Relaxed point defects in Sm2MgPdO6 (P21/c)

Each is one defect in a periodic cell, named by the atoms that it adds and removes. Nearby atoms may have rearranged, and its site needn't be the most stable one. Unless it was free, the lattice is the bulk crystal's, which may come from another functional.

Ag in place of one Mg atom (AgMg19O120Pd20Sm40, charge +1, atomic moments summing to 1.9 μB), relaxed in r2SCAN:
200
Lattice="-10.745 5.6658 7.7318 -10.811 5.6658 -7.716 -5.356 -11.3316 7.7278" pbc="T T T"
O -11.45 5.918 -5.709
O -9.76 3.987 -4.26
O -14.574 6.797 -4.236
Mg -8.101 2.821 -3.853
Mg -13.489 2.834 -3.849
Pd -10.798 5.668 -3.843
O -11.828 1.676 -3.452
O -12.416 4.546 -3.448
O -15.632 -0.155 -1.94
O -10.241 -0.179 -1.942
Sm -13.384 0.377 -1.929
Sm -7.994 0.367 -1.931
O -14.018 2.657 -1.903
O -8.631 2.652 -1.908
Sm -16.265 3.2 -1.911
Sm -10.876 3.201 -1.914
O -15.639 5.49 -1.933
Sm -13.39 6.035 -1.916
O -12.428 -1.151 -0.408
O -7.046 -1.156 -0.402
O -17.244 1.713 -0.381
O -11.854 1.71 -0.386
O -6.463 1.714 -0.389
O -17.822 4.509 -0.393
O -12.432 4.511 -0.393
O -17.242 7.374 -0.379
Pd -13.465 -2.813 0.003
Pd -8.083 -2.832 0.006
Mg -16.168 0.008 0.012
Mg -10.772 0.001 0.005
Mg -5.396 -0.001 -0.001
Ag 0 -0.001 -0.001
Pd -13.472 2.833 0.011
Pd -8.082 2.833 0.003
Mg -16.167 5.661 0.015
Mg -10.778 5.666 0.008
Pd -18.852 8.49 0.013
O -15.085 -1.699 0.404
O -9.698 -1.708 0.398
O -4.317 -1.718 0.402
O -14.51 1.158 0.417
O -9.119 1.156 0.409
O -3.728 1.152 0.399
O -15.089 3.954 0.406
O -9.7 3.956 0.391
O -19.895 6.814 0.425
O -14.511 6.819 0.42
O -14.447 -4.484 0.507
O -20.484 9.55 0.467
Sm -10.673 -3.192 1.932
Sm -5.305 -3.205 1.932
O -7.542 -2.65 1.919
O -18.315 -2.642 1.925
O -12.916 -2.63 1.916
O -2.138 -2.639 1.914
Sm -18.941 -0.357 1.949
Sm -8.163 -0.363 1.94
Sm -13.547 -0.349 1.948
Sm -16.068 2.462 1.937
Sm -10.677 2.464 1.92
Sm -5.297 2.472 1.93
O -18.313 3.007 1.927
O -12.924 3.008 1.924
O -7.534 3.012 1.916
Sm -18.938 5.29 1.95
Sm -13.56 5.29 1.942
Sm -16.054 8.125 1.942
O -18.302 8.666 1.93
Sm -13.513 -6.053 1.995
O -11.299 -5.482 1.958
Sm -16.066 -3.144 1.97
Sm -2.864 -0.379 1.96
O -16.695 0.171 1.963
O -11.303 0.178 1.952
O -5.907 0.18 1.954
O -16.695 5.842 1.961
O -11.315 5.847 1.957
Sm -21.465 8.084 1.984
O -9.728 3.982 3.443
O -9.724 -7.34 3.462
O -14.538 -4.54 3.477
O -9.143 -4.54 3.478
O -3.751 -4.538 3.466
O -20.498 -1.677 3.468
O -15.102 -1.669 3.475
O -9.72 -1.673 3.46
O -4.34 -1.679 3.461
O -19.92 1.12 3.481
O -14.537 1.123 3.479
O -9.146 1.125 3.472
O -20.5 3.981 3.474
O -15.113 3.987 3.466
O -19.92 6.775 3.485
O -14.524 6.784 3.49
Pd -10.758 -5.661 3.871
Pd -5.372 -5.653 3.862
Mg -18.843 -2.83 3.879
Mg -13.448 -2.83 3.87
Mg -8.068 -2.828 3.869
Pd -21.534 -0.002 3.871
Pd -16.152 0.002 3.878
Pd -10.76 -0.002 3.865
Pd -5.378 0.003 3.873
Mg -18.843 2.828 3.875
Mg -13.464 2.83 3.873
Mg -8.068 2.831 3.864
Pd -21.539 5.654 3.881
Pd -16.153 5.662 3.872
Pd -10.758 5.664 3.858
O -12.387 -6.783 4.253
O -6.991 -6.774 4.258
O -17.184 -3.982 4.3
O -11.799 -3.987 4.278
O -6.411 -3.981 4.269
O -17.766 -1.124 4.271
O -12.375 -1.123 4.263
O -6.992 -1.119 4.262
O -22.571 1.679 4.282
O -17.192 1.673 4.283
O -11.811 1.669 4.267
O -6.414 1.677 4.276
O -23.16 4.539 4.277
O -17.768 4.541 4.265
O -12.375 4.54 4.264
O -17.187 7.341 4.282
Sm -13.398 6.053 5.748
O -8.608 -8.666 5.814
Sm -10.857 -8.124 5.801
Sm -5.446 -8.084 5.759
O -15.597 -5.846 5.786
O -10.216 -5.841 5.782
Sm -13.352 -5.289 5.802
Sm -7.973 -5.289 5.794
O -19.377 -3.011 5.827
O -13.988 -3.008 5.819
O -8.599 -3.006 5.817
Sm -21.615 -2.471 5.813
Sm -16.235 -2.464 5.823
Sm -10.844 -2.462 5.806
O -21.005 -0.179 5.79
O -15.609 -0.178 5.792
O -10.217 -0.17 5.78
Sm -13.365 0.349 5.795
Sm -24.048 0.38 5.785
Sm -18.749 0.364 5.803
Sm -7.971 0.358 5.794
O -24.773 2.641 5.828
O -13.997 2.629 5.827
O -8.597 2.642 5.819
O -19.37 2.651 5.824
Sm -10.846 3.143 5.771
Sm -21.607 3.206 5.811
Sm -16.24 3.192 5.811
O -15.612 5.483 5.785
O -12.462 4.48 7.23
O -6.425 -9.548 7.279
O -12.4 -6.818 7.324
O -7.017 -6.814 7.319
O -11.823 -3.953 7.337
O -23.182 -1.153 7.344
O -17.792 -1.156 7.334
O -12.402 -1.158 7.326
O -22.594 1.719 7.341
O -17.213 1.709 7.345
O -11.827 1.699 7.338
O -17.211 -3.955 7.352
Pd -8.059 -8.49 7.73
Mg -10.744 -5.661 7.728
Pd -18.83 -2.833 7.741
Pd -13.44 -2.833 7.732
Pd -8.05 -2.832 7.73
Mg -21.515 0.001 7.744
Mg -16.139 -0.001 7.738
Mg -10.744 -0.007 7.731
Pd -13.446 2.813 7.739
O -9.67 -7.374 8.122
O -14.479 -4.511 8.136
O -9.09 -4.508 8.137
O -20.448 -1.713 8.132
O -15.058 -1.709 8.129
O -9.667 -1.712 8.124
O -19.866 1.157 8.146
O -14.484 1.151 8.152
O -12.893 -2.656 9.646
Sm -13.522 -6.034 9.659
O -11.272 -5.489 9.677
Sm -16.035 -3.2 9.657
Sm -10.647 -3.199 9.654
O -18.28 -2.651 9.652
Sm -18.917 -0.367 9.674
Sm -13.528 -0.377 9.673
O -16.67 0.18 9.685
O -11.28 0.156 9.683
O -14.496 -4.545 11.192
O -15.083 -1.675 11.195
Mg -18.81 -2.82 11.596
Mg -13.423 -2.834 11.592
O -12.338 -6.796 11.98
O -17.152 -3.987 12.005
O -15.462 -5.918 13.452

Ag in place of one Mg atom (AgMg19O120Pd20Sm40, atomic moments summing to 1 μB), loosely relaxed in r2SCAN:
200
Lattice="-10.745 5.6658 7.7318 -10.811 5.6658 -7.716 -5.356 -11.3316 7.7278" pbc="T T T"
O -11.434 5.901 -5.722
O -9.761 3.982 -4.271
O -14.564 6.787 -4.252
Mg -13.489 2.833 -3.856
Mg -8.098 2.823 -3.859
O -12.41 4.541 -3.453
O -11.83 1.676 -3.449
O -15.632 -0.152 -1.937
O -10.226 -0.162 -1.946
Sm -13.382 0.378 -1.928
Sm -7.987 0.375 -1.934
O -14.012 2.662 -1.903
O -8.629 2.658 -1.91
Sm -16.261 3.191 -1.918
Sm -10.875 3.202 -1.92
O -15.621 5.47 -1.946
Sm -13.384 6.03 -1.927
O -7.053 -1.151 -0.405
O -12.404 -1.101 -0.419
O -17.244 1.717 -0.383
O -11.844 1.726 -0.384
O -6.469 1.718 -0.388
O -17.81 4.501 -0.395
O -12.428 4.513 -0.397
O -17.19 7.348 -0.403
Pd -13.43 -2.79 0.014
Pd -8.083 -2.833 0.006
Mg -16.169 0.013 0.013
Mg -10.764 0.017 0.004
Mg -5.398 0.002 -0.004
Ag 0 0 0
Pd -13.467 2.838 0.012
Pd -8.086 2.84 0.005
Mg -16.149 5.653 0.006
Mg -10.778 5.666 0.008
Pd -18.829 8.451 0.02
O -15.069 -1.685 0.405
O -9.694 -1.701 0.4
O -4.351 -1.737 0.389
O -14.511 1.166 0.417
O -9.114 1.16 0.415
O -3.736 1.165 0.389
O -15.085 3.95 0.409
O -9.705 3.957 0.399
O -19.88 6.782 0.419
O -14.492 6.806 0.42
O -20.446 9.492 0.443
O -14.391 -4.454 0.477
Sm -16.065 -3.159 1.933
Sm -10.664 -3.195 1.932
Sm -5.302 -3.225 1.93
O -7.539 -2.653 1.919
O -2.157 -2.657 1.906
O -18.317 -2.623 1.92
O -12.887 -2.602 1.925
Sm -18.956 -0.355 1.949
Sm -8.161 -0.366 1.942
Sm -2.852 -0.389 1.924
Sm -13.54 -0.341 1.943
O -5.911 0.179 1.948
Sm -16.068 2.463 1.939
Sm -10.674 2.469 1.933
Sm -5.295 2.472 1.93
O -18.313 3.004 1.927
O -12.922 3.008 1.929
O -7.538 3.018 1.92
Sm -16.046 8.114 1.934
O -18.283 8.641 1.934
Sm -13.535 -6.068 1.959
O -11.308 -5.482 1.957
O -16.704 0.179 1.961
O -11.296 0.189 1.956
Sm -18.93 5.288 1.952
Sm -13.557 5.289 1.952
O -16.684 5.831 1.958
O -11.317 5.846 1.957
Sm -21.474 8.089 1.964
O -4.339 -1.684 3.448
O -9.729 -7.34 3.457
O -14.534 -4.541 3.463
O -9.145 -4.541 3.477
O -3.757 -4.543 3.469
O -20.505 -1.676 3.474
O -15.11 -1.673 3.458
O -9.718 -1.673 3.46
O -19.926 1.124 3.485
O -14.538 1.12 3.475
O -9.14 1.122 3.472
O -20.497 3.986 3.474
O -15.112 3.983 3.467
O -9.726 3.987 3.451
O -19.915 6.778 3.479
O -14.523 6.783 3.488
Pd -16.148 -5.665 3.878
Pd -10.765 -5.661 3.869
Pd -5.377 -5.661 3.867
Mg -18.843 -2.832 3.869
Mg -13.452 -2.828 3.86
Mg -8.067 -2.829 3.868
Pd -21.541 0.003 3.882
Pd -16.155 -0.002 3.872
Pd -10.757 0.002 3.871
Pd -5.37 -0.003 3.861
Mg -18.845 2.83 3.876
Mg -13.461 2.828 3.883
Mg -8.069 2.833 3.875
Pd -21.535 5.661 3.877
Pd -16.147 5.661 3.875
Pd -10.764 5.666 3.865
O -12.389 -6.782 4.255
O -6.996 -6.778 4.264
O -17.187 -3.987 4.293
O -11.8 -3.983 4.277
O -6.415 -3.986 4.269
O -17.772 -1.121 4.271
O -12.374 -1.12 4.268
O -6.986 -1.124 4.258
O -22.573 1.685 4.296
O -17.194 1.673 4.283
O -11.802 1.674 4.284
O -6.407 1.676 4.27
O -23.155 4.543 4.274
O -17.767 4.541 4.266
O -12.378 4.542 4.279
O -17.183 7.34 4.286
O -8.628 -8.641 5.809
Sm -10.865 -8.113 5.809
Sm -5.438 -8.089 5.78
O -15.595 -5.846 5.786
O -10.228 -5.831 5.785
Sm -13.354 -5.288 5.792
Sm -7.982 -5.287 5.792
O -19.374 -3.017 5.823
O -13.99 -3.008 5.814
O -8.599 -3.004 5.816
Sm -21.617 -2.472 5.814
Sm -16.238 -2.469 5.811
Sm -10.844 -2.462 5.804
O -21 -0.179 5.796
O -15.616 -0.189 5.787
O -10.208 -0.179 5.783
Sm -13.372 0.34 5.8
Sm -24.061 0.39 5.82
Sm -18.75 0.366 5.802
Sm -7.956 0.355 5.794
O -14.026 2.602 5.819
O -8.595 2.624 5.824
O -24.754 2.658 5.837
O -19.373 2.654 5.825
Sm -21.61 3.225 5.813
Sm -16.248 3.195 5.812
Sm -10.847 3.159 5.809
O -15.604 5.483 5.786
Sm -13.377 6.068 5.785
O -6.464 -9.491 7.301
O -12.42 -6.806 7.323
O -7.032 -6.781 7.325
O -17.207 -3.957 7.345
O -11.827 -3.95 7.335
O -17.798 -1.16 7.328
O -12.401 -1.166 7.327
O -17.218 1.701 7.343
O -11.843 1.685 7.338
O -12.52 4.453 7.265
O -23.176 -1.165 7.354
O -22.56 1.738 7.354
Pd -8.083 -8.451 7.723
Mg -10.762 -5.653 7.737
Pd -18.826 -2.84 7.738
Pd -13.444 -2.837 7.732
Pd -8.05 -2.833 7.73
Mg -21.513 -0.002 7.747
Mg -16.148 -0.017 7.74
Mg -10.743 -0.012 7.73
Pd -13.482 2.79 7.73
O -9.721 -7.348 8.146
O -14.483 -4.513 8.141
O -9.102 -4.5 8.139
O -20.443 -1.717 8.132
O -15.068 -1.726 8.128
O -9.668 -1.716 8.126
O -19.858 1.151 8.149
O -14.507 1.101 8.163
O -12.9 -2.662 9.646
Sm -13.528 -6.03 9.67
O -11.291 -5.47 9.69
Sm -16.037 -3.201 9.663
Sm -10.651 -3.191 9.662
O -18.283 -2.658 9.653
Sm -18.925 -0.375 9.678
Sm -13.53 -0.377 9.672
O -16.685 0.162 9.69
O -11.28 0.153 9.68
O -14.502 -4.54 11.197
O -15.082 -1.675 11.192
Mg -18.814 -2.823 11.602
Mg -13.423 -2.833 11.599
O -12.348 -6.787 11.995
O -17.151 -3.982 12.015
O -15.478 -5.901 13.465

V in place of one Pd atom (Mg8O48Pd7Sm16V, charge -1, atomic moments summing to 1.9 μB), loosely relaxed in r2SCAN:
80
Lattice="-10.778 0 0.0079 -5.356 5.6658 7.7278 5.356 5.6658 -7.7278" pbc="T T T"
Mg 5.343 5.661 -7.716
Sm -2.834 5.294 -5.768
Sm 2.604 5.305 -5.798
O -0.584 5.843 -5.775
O -5.94 5.834 -5.748
O -4.379 4.022 -4.261
O 1.035 3.984 -4.275
O 1.625 6.789 -4.267
O -3.868 6.752 -4.222
V -5.407 5.666 -3.858
Pd -0.018 5.666 -3.863
Mg -2.725 8.47 -3.871
Mg -8.089 2.861 -3.846
Mg -8.088 8.494 -3.846
O -1.661 4.543 -3.459
O -6.947 4.579 -3.496
O -6.435 7.309 -3.456
O -1.072 7.347 -3.45
O -4.874 5.498 -1.97
O 0.548 5.489 -1.95
O -8.654 2.655 -1.917
O -3.248 2.654 -1.924
Sm -5.475 3.217 -1.916
Sm -0.109 3.22 -1.933
Sm -7.979 6.035 -1.95
Sm -2.639 6.027 -1.927
O -8.654 8.309 -1.906
O -3.263 8.3 -1.927
Sm -5.496 8.858 -1.949
Sm -0.12 8.868 -1.933
O -6.472 1.703 -0.4
O -1.074 1.717 -0.407
O -7.026 4.522 -0.427
O -1.646 4.53 -0.41
O -6.463 7.379 -0.401
O -1.068 7.388 -0.391
O -7.057 10.181 -0.411
O -1.662 10.191 -0.418
Pd -8.085 2.832 0.005
Pd -2.696 2.833 0.001
Mg -10.774 5.676 0.006
Mg -5.38 5.67 -0.01
Pd -8.085 8.499 0.005
Pd -2.696 8.499 0.001
Mg -5.397 11.321 0.004
O -9.144 1.143 0.437
O -3.746 1.135 0.412
O -4.319 3.949 0.41
O -9.697 3.963 0.41
O -9.113 6.815 0.421
O -3.73 6.807 0.421
O -9.707 9.618 0.411
O -4.325 9.609 0.393
Sm -10.695 2.449 1.924
Sm -5.283 2.446 1.936
O -7.516 3.011 1.927
O -2.144 3.012 1.926
Sm -8.166 5.279 1.948
Sm -2.776 5.292 1.943
O -5.924 5.848 1.946
Sm -5.272 8.13 1.935
O -7.517 8.687 1.916
O -2.129 8.698 1.93
O -11.318 5.854 1.956
Sm -10.675 8.14 1.96
O -9.738 3.953 3.459
O -4.336 3.979 3.462
O -9.128 6.778 3.463
O -3.735 6.791 3.468
Pd -10.763 5.666 3.869
Pd -5.374 5.666 3.865
Mg -8.082 8.503 3.856
O -7.013 4.541 4.262
O -12.399 4.554 4.275
O -11.789 7.378 4.279
O -6.412 7.352 4.268
O -10.208 5.478 5.782
O -4.825 5.483 5.784
Sm -7.972 6.04 5.786
Sm -13.36 6.052 5.792

V in place of one Pd atom (Mg8O48Pd7Sm16V, atomic moments summing to 0.9 μB), loosely relaxed in r2SCAN:
80
Lattice="-10.778 0 0.0079 -5.356 5.6658 7.7278 5.356 5.6658 -7.7278" pbc="T T T"
Mg 5.348 5.664 -7.715
Sm -2.827 5.297 -5.774
Sm 2.61 5.311 -5.802
O -0.574 5.848 -5.776
O -5.927 5.843 -5.745
O -4.364 4.024 -4.261
O 1.039 4.001 -4.276
O 1.604 6.783 -4.261
O -3.885 6.748 -4.209
Mg -8.09 2.856 -3.851
V -5.407 5.667 -3.858
Pd -0.018 5.666 -3.863
Mg -2.724 8.476 -3.867
Mg -8.094 8.493 -3.847
O -1.64 4.548 -3.465
O -6.93 4.584 -3.509
O -6.45 7.306 -3.455
O -1.076 7.33 -3.45
O -4.887 5.49 -1.973
O -8.638 2.659 -1.909
O -3.233 2.657 -1.916
Sm -5.469 3.207 -1.915
Sm -0.102 3.205 -1.932
O 0.537 5.483 -1.95
Sm -7.989 6.034 -1.943
Sm -2.644 6.021 -1.923
O -8.647 8.31 -1.905
O -3.257 8.304 -1.911
Sm -5.501 8.853 -1.943
Sm -0.111 8.864 -1.93
O -6.471 1.705 -0.396
O -1.076 1.715 -0.398
O -7.038 4.501 -0.421
O -1.654 4.509 -0.4
O -6.469 7.373 -0.396
O -1.077 7.378 -0.395
O -7.052 10.177 -0.408
O -1.664 10.178 -0.411
Pd -8.084 2.833 0.005
Pd -2.696 2.833 0.001
Mg -10.777 5.672 0.008
Mg -5.384 5.668 -0.01
Pd -8.085 8.498 0.005
Pd -2.696 8.499 0.001
Mg -5.394 11.325 0.002
O -9.131 1.164 0.431
O -3.738 1.156 0.403
O -9.698 3.96 0.406
O -4.315 3.951 0.4
O -9.117 6.819 0.418
O -3.728 6.819 0.413
O -9.701 9.624 0.406
O -4.316 9.618 0.396
Sm -10.701 2.459 1.924
Sm -5.29 2.461 1.933
O -7.531 3.007 1.919
O -2.159 3.009 1.918
Sm -8.163 5.29 1.943
Sm -2.782 5.302 1.947
O -5.919 5.847 1.947
Sm -5.281 8.134 1.932
O -7.523 8.687 1.915
O -2.135 8.693 1.914
O -11.317 5.851 1.957
Sm -10.668 8.145 1.953
O -9.741 3.97 3.463
O -4.337 3.985 3.462
O -9.137 6.777 3.473
O -3.752 6.794 3.475
Pd -10.763 5.666 3.869
Pd -5.374 5.666 3.865
Mg -8.076 8.504 3.857
O -6.996 4.538 4.255
O -12.389 4.555 4.266
O -6.412 7.346 4.268
O -11.785 7.362 4.275
O -10.209 5.481 5.781
O -4.829 5.485 5.783
Sm -13.363 6.043 5.795
Sm -7.967 6.029 5.783

V in place of one Pd atom (Mg20O120Pd19Sm40V, charge +1), relaxed in r2SCAN:
200
Lattice="-10.745 5.6658 7.7318 -10.811 5.6658 -7.716 -5.356 -11.3316 7.7278" pbc="T T T"
O -11.286 5.824 -5.678
O -9.785 4.09 -4.237
O -14.543 6.774 -4.24
Mg -8.106 2.841 -3.861
Mg -13.481 2.844 -3.85
O -12.312 4.594 -3.504
O -11.818 1.705 -3.445
O -15.634 -0.179 -1.936
O -10.244 -0.167 -1.943
Sm -13.395 0.365 -1.93
Sm -7.996 0.373 -1.932
O -14.011 2.668 -1.907
O -8.639 2.674 -1.915
Sm -16.269 3.197 -1.91
Sm -10.873 3.167 -1.889
O -15.647 5.484 -1.933
Sm -13.423 6.013 -1.919
O -12.436 -1.161 -0.401
O -7.044 -1.152 -0.406
O -17.245 1.71 -0.38
O -11.861 1.701 -0.384
O -6.468 1.714 -0.392
O -17.828 4.508 -0.393
O -12.42 4.504 -0.431
O -17.249 7.382 -0.377
Mg -16.166 -5.665 0.025
Pd -13.473 -2.836 0.012
Pd -8.08 -2.832 0.005
Mg -16.166 0.005 0.012
Mg -10.778 -0.005 0.009
Mg -5.392 0.003 0.002
Pd -13.471 2.836 0.008
Pd -8.086 2.836 0.002
Mg -16.177 5.664 0.017
Mg -10.78 5.663 -0.004
Pd -18.864 8.505 0.02
O -14.523 -4.505 0.45
O -15.083 -1.702 0.403
O -9.7 -1.711 0.401
O -4.304 -1.701 0.408
O -14.508 1.162 0.421
O -9.125 1.16 0.408
O -3.735 1.155 0.412
O -15.086 3.958 0.407
O -9.708 3.955 0.381
O -19.903 6.827 0.429
O -14.505 6.809 0.406
O -20.478 9.633 0.435
Sm -13.526 -6.017 1.94
Sm -16.07 -3.169 1.905
Sm -10.676 -3.198 1.93
Sm -5.287 -3.198 1.935
O -18.304 -2.675 1.937
O -12.934 -2.667 1.928
O -7.533 -2.652 1.919
O -2.124 -2.633 1.925
Sm -13.55 -0.366 1.95
Sm -8.163 -0.365 1.94
Sm -2.779 -0.361 1.919
Sm -16.068 2.461 1.94
Sm -10.675 2.465 1.937
Sm -5.295 2.467 1.932
O -18.313 3.013 1.928
O -12.921 3.016 1.922
O -7.541 3.011 1.915
Sm -21.444 8.126 1.943
Sm -16.068 8.132 1.937
O -18.322 8.702 1.933
O -11.3 -5.485 1.954
Sm -18.947 -0.374 1.953
O -16.7 0.167 1.963
O -11.311 0.179 1.956
O -5.914 0.181 1.954
Sm -18.947 5.296 1.951
Sm -13.558 5.298 1.955
O -16.704 5.849 1.962
O -11.311 5.842 1.953
O -9.727 -7.344 3.464
O -14.634 -4.594 3.522
O -9.149 -4.546 3.478
O -3.746 -4.541 3.472
O -20.497 -1.684 3.471
O -15.128 -1.707 3.465
O -9.726 -1.681 3.461
O -4.305 -1.661 3.452
O -19.918 1.119 3.482
O -14.533 1.114 3.482
O -9.146 1.119 3.475
O -20.506 3.995 3.47
O -15.113 3.988 3.467
O -9.721 3.988 3.462
O -19.926 6.805 3.477
O -14.534 6.789 3.478
V -16.151 -5.663 3.877
Pd -10.767 -5.667 3.871
Pd -5.369 -5.664 3.865
Mg -18.84 -2.841 3.881
Mg -13.463 -2.844 3.87
Mg -8.067 -2.834 3.868
Pd -21.536 -0.002 3.878
Pd -16.151 -0.011 3.875
Pd -10.764 -0.003 3.871
Pd -5.367 0 3.865
Mg -18.845 2.832 3.876
Mg -13.457 2.831 3.874
Mg -8.067 2.83 3.87
Pd -21.539 5.676 3.877
Pd -16.153 5.667 3.875
Pd -10.761 5.665 3.87
O -12.401 -6.775 4.26
O -6.987 -6.786 4.261
O -17.158 -4.094 4.257
O -11.83 -4.006 4.285
O -6.409 -3.987 4.276
O -17.763 -1.141 4.276
O -12.387 -1.126 4.264
O -6.985 -1.121 4.258
O -22.576 1.677 4.285
O -17.183 1.67 4.282
O -11.799 1.678 4.281
O -6.406 1.677 4.273
O -17.771 4.546 4.271
O -12.38 4.543 4.269
O -23.157 4.551 4.27
O -17.192 7.349 4.281
O -15.656 -5.825 5.693
O -8.592 -8.677 5.822
Sm -10.838 -8.134 5.804
Sm -5.457 -8.131 5.799
O -10.221 -5.848 5.783
Sm -13.351 -5.305 5.819
Sm -7.971 -5.302 5.796
O -19.366 -3.04 5.818
O -14.009 -3.034 5.811
O -8.6 -3.015 5.818
Sm -21.622 -2.466 5.815
Sm -16.244 -2.458 5.811
Sm -10.846 -2.469 5.801
O -20.985 -0.185 5.791
O -15.596 -0.192 5.788
O -10.216 -0.183 5.784
Sm -24.132 0.367 5.799
Sm -18.742 0.369 5.802
Sm -13.35 0.371 5.801
Sm -7.969 0.367 5.793
O -24.768 2.65 5.83
O -19.376 2.652 5.824
O -13.982 2.657 5.831
O -8.6 2.655 5.822
Sm -21.621 3.205 5.812
Sm -16.23 3.201 5.811
Sm -10.844 3.204 5.808
O -15.599 5.489 5.787
Sm -13.352 6.034 5.8
O -12.398 -6.822 7.325
O -7.008 -6.827 7.328
O -17.21 -3.969 7.316
O -11.83 -3.966 7.328
O -17.785 -1.162 7.323
O -12.405 -1.162 7.322
O -23.183 -1.145 7.345
O -22.603 1.708 7.345
O -17.207 1.712 7.342
O -12.398 4.524 7.348
O -6.424 -9.621 7.355
O -11.813 1.719 7.351
Pd -8.047 -8.503 7.735
Mg -10.741 -5.67 7.736
Pd -18.824 -2.841 7.732
Pd -13.446 -2.84 7.724
Pd -8.054 -2.835 7.732
Mg -21.514 0 7.736
Mg -16.131 0.003 7.736
Mg -10.747 -0.003 7.732
Pd -13.432 2.839 7.744
O -9.664 -7.381 8.129
O -14.48 -4.525 8.12
O -9.089 -4.515 8.143
O -20.439 -1.718 8.129
O -15.065 -1.72 8.116
O -9.672 -1.714 8.126
O -19.862 1.156 8.146
O -14.473 1.161 8.146
O -18.278 -2.657 9.646
O -12.897 -2.657 9.636
Sm -13.526 -6.034 9.669
O -11.28 -5.49 9.682
Sm -16.033 -3.205 9.659
Sm -10.649 -3.202 9.657
Sm -18.909 -0.368 9.675
Sm -13.527 -0.371 9.667
O -16.662 0.182 9.684
O -11.282 0.191 9.68
O -14.499 -4.544 11.199
O -15.079 -1.679 11.187
Mg -18.812 -2.831 11.599
Mg -13.421 -2.832 11.594
O -12.345 -6.79 11.99
O -17.157 -3.989 12.006
O -15.567 -5.843 13.515

C in place of one O atom (CMg8O47Pd8Sm16, charge -2), loosely relaxed in r2SCAN:
80
Lattice="-10.778 0 0.0079 -5.356 5.6658 7.7278 5.356 5.6658 -7.7278" pbc="T T T"
Sm -2.83 5.279 -5.775
Sm 2.537 5.315 -5.801
O -0.587 5.829 -5.791
O -6.019 5.857 -5.807
O -4.361 3.99 -4.27
O -3.79 6.791 -4.285
O 1.575 6.79 -4.285
O 1.003 3.978 -4.249
Mg 2.676 2.847 -3.868
Pd -5.414 5.667 -3.874
Pd -0.039 5.673 -3.875
Mg 2.649 8.478 -3.869
O -7.035 4.554 -3.455
O -1.66 4.552 -3.479
O -1.097 7.323 -3.454
O -6.453 7.356 -3.46
O -3.287 2.598 -1.95
O -4.831 5.54 -1.956
O 0.527 5.519 -1.951
Sm -0.107 8.813 -1.985
O -8.639 2.695 -1.938
Sm -0.093 3.262 -1.912
Sm -8 6.025 -1.913
Sm -2.607 6.024 -1.917
O -8.65 8.298 -1.899
O -3.261 8.313 -1.93
Sm -5.503 8.864 -1.927
Sm -5.504 3.282 -1.836
O -1.616 4.47 -0.458
O -1.7 10.196 -0.477
O -6.468 1.704 -0.399
O -7.05 4.692 -0.419
O -6.45 7.45 -0.387
O -1.084 7.374 -0.411
O -7.101 10.196 -0.386
O -10.495 1.64 -0.167
Pd -2.594 2.706 -0.075
Pd -8.108 2.842 0.008
Mg -5.441 5.732 0.014
Mg -0.018 5.667 0.015
Pd -8.097 8.489 0.029
Pd -2.712 8.504 -0.013
Mg -0.042 11.038 0.045
Mg -5.425 11.318 0.002
O -3.703 1.049 0.327
C -9.288 1.281 0.27
O -9.142 6.825 0.442
O -3.735 6.833 0.4
O -4.352 9.611 0.379
O -9.683 4.033 0.482
O -4.506 4.076 0.457
O -9.729 9.524 0.503
Sm -5.253 2.485 1.834
O -2.177 2.94 1.904
O -7.496 3.013 1.924
Sm -2.889 5.194 1.865
Sm -8.138 5.279 1.905
O -11.398 5.818 1.939
Sm -5.276 8.143 1.938
O -7.515 8.684 1.945
O -2.158 8.719 1.907
O -5.971 5.97 1.975
Sm -10.719 8.07 2.004
Sm -10.743 2.539 2.059
O -4.353 3.945 3.439
O -9.71 3.968 3.509
O -9.148 6.756 3.458
O -3.731 6.765 3.464
Mg -8.06 2.817 3.843
Pd -10.802 5.66 3.852
Pd -5.371 5.658 3.905
Mg -8.072 8.484 3.885
O -12.397 4.499 4.252
O -6.994 4.53 4.271
O -11.79 7.417 4.261
O -6.432 7.333 4.424
Sm -8.117 5.994 5.725
Sm -13.323 6.06 5.726
O -4.726 5.355 5.826
O -10.307 5.47 5.782
